Relaxed structures: CsCaP

One point defect at a time was put into CsCaP: P vacancy; P interstitial. The perfect cell has 48 atoms. Its lattice was held, and the atoms relaxed.

A neutral P vacancy in CsCaP (P4/nmm), 48-atom cell, spin-polarized, relaxed in r2SCAN:
{"group": "I4mm", "cell": {"a": 14.374, "c": 16.211}, "sites": [["Ca", "8c", 0.125, 0.125, 0.3788], ["Ca", "8c", 0.1254, 0.1254, 0.8748], ["Ca", "16e", 0.1249, 0.375, 0.3747], ["Cs", "2a", 0, 0, 0.0578], ["Cs", "2a", 0, 0, 0.5693], ["Cs", "4b", 0, 0.5, 0.0604], ["Cs", "8c", 0.2486, 0.2486, 0.0634], ["Cs", "8d", 0, 0.2503, 0.6873], ["Cs", "8d", 0, 0.2592, 0.1847], ["P", "2a", 0, 0, 0.7911], ["P", "4b", 0, 0.5, 0.2882], ["P", "8c", 0.2486, 0.2486, 0.2897], ["P", "8d", 0, 0.2504, 0.4611], ["P", "8d", 0, 0.2505, 0.9602]]}

A neutral P vacancy in CsCaP (P4/nmm), 48-atom cell, spin-polarized, relaxed in PBEsol:
{"group": "I4mm", "cell": {"a": 14.216, "c": 15.881}, "sites": [["Ca", "8c", 0.1252, 0.1252, 0.8749], ["Ca", "8c", 0.126, 0.126, 0.3783], ["Ca", "16e", 0.1248, 0.375, 0.8747], ["Cs", "2a", 0, 0, 0.0602], ["Cs", "2a", 0, 0, 0.5683], ["Cs", "4b", 0, 0.5, 0.0612], ["Cs", "8c", 0.2488, 0.2488, 0.0638], ["Cs", "8d", 0, 0.2499, 0.6866], ["Cs", "8d", 0, 0.2593, 0.1847], ["P", "2a", 0, 0, 0.7889], ["P", "4b", 0, 0.5, 0.2869], ["P", "8c", 0.2488, 0.2488, 0.2881], ["P", "8d", 0, 0.2497, 0.4619], ["P", "8d", 0, 0.2503, 0.962]]}

A neutral P interstitial in CsCaP (P4/nmm), 48-atom cell, spin-polarized, relaxed in r2SCAN:
49
Lattice="10.1642 0 8.1056 0 10.1642 8.1056 -10.1642 0 8.1056" pbc="T T T"
Cs -0.536 2.958 4.816
P 1.674 0.992 5.804
P -2.554 0.021 6.712
P 2.524 5.099 6.741
P -2.558 5.096 6.758
Ca 0.039 0.066 8.008
Ca 2.495 2.569 8.098
Ca -2.518 2.528 8.153
Ca -5.049 5.048 8.166
Ca 0.004 5.056 8.153
Ca -2.494 7.583 8.162
P -5.065 2.501 9.51
P 5.075 2.556 9.489
P 0.04 7.602 9.527
P 0.016 2.524 9.583
Cs 2.637 10.064 10.905
Cs 7.454 5.274 11.02
Cs 2.489 0.035 11.175
Cs -2.542 5.05 11.215
Cs 2.574 5.06 11.156
Cs -2.316 10.092 11.237
Cs -7.592 4.743 11.286
Cs -5.127 2.291 13.213
Cs -0.004 2.548 13.22
Cs 5.112 2.512 13.175
Cs -5.109 7.623 13.182
Cs 0.171 7.664 13.215
Cs 5.145 7.58 13.253
P -2.525 5.079 14.81
P -7.612 10.154 14.816
P 2.579 5.094 14.857
P 7.643 10.121 14.853
P 2.872 9.856 15.064
Ca -5.081 5.072 16.146
Ca -2.524 7.643 16.146
Ca -2.527 2.544 16.197
Ca 2.557 2.538 16.187
Ca 0 5.082 16.212
Ca -7.609 7.61 16.209
Ca -10.153 10.147 16.199
Ca -5.064 10.151 16.195
Ca 2.578 7.45 16.497
Ca 5.28 10.114 16.458
P 0.005 2.536 17.518
P -5.051 7.596 17.569
P -0.028 7.642 17.601
P 5.155 7.563 17.729
Cs -2.472 10.129 19.237
Cs 0.041 7.578 21.282

A neutral P interstitial in CsCaP (P4/nmm), 48-atom cell, spin-polarized, relaxed in PBEsol:
49
Lattice="10.052 0 7.9406 0 10.052 7.9406 -10.052 0 7.9406" pbc="T T T"
Cs -0.551 2.919 4.714
P 1.644 1.022 5.662
P -2.521 0.025 6.548
P -2.533 5.041 6.593
P 2.496 5.034 6.581
Ca 0.046 0.067 7.843
Ca 2.473 2.534 7.948
Ca -2.49 2.501 7.99
Ca -4.995 4.993 7.999
Ca 0.002 4.994 7.986
Ca -2.465 7.499 7.992
P -5.011 2.47 9.338
P 5.023 2.532 9.325
P 0.013 2.495 9.417
P 0.043 7.515 9.353
Cs 2.6 9.956 10.68
Cs 7.367 5.222 10.8
Cs 2.545 5.006 10.931
Cs 2.456 0.036 10.95
Cs -2.517 4.996 10.987
Cs -2.278 9.972 11.004
Cs -7.512 4.662 11.058
Cs -5.084 2.246 12.949
Cs 5.059 2.482 12.907
Cs -5.055 7.537 12.913
Cs -0.01 2.526 12.955
Cs 5.084 7.5 12.989
Cs 0.186 7.596 12.953
P -2.493 5.024 14.489
P 2.549 5.044 14.531
P -7.526 10.039 14.49
P 7.557 10.01 14.524
P 2.845 9.752 14.742
Ca 2.53 2.511 15.849
Ca -5.021 5.013 15.814
Ca -2.494 7.56 15.813
Ca -2.497 2.516 15.867
Ca 0.001 5.03 15.887
Ca -7.524 7.524 15.877
Ca -10.04 10.032 15.862
Ca -5.007 10.038 15.864
Ca 5.224 10.005 16.133
Ca 2.55 7.373 16.171
P 0.009 2.504 17.178
P -4.994 7.51 17.232
P -0.033 7.565 17.267
P 5.103 7.478 17.388
Cs -2.442 10.014 18.846
Cs 0.043 7.485 20.847
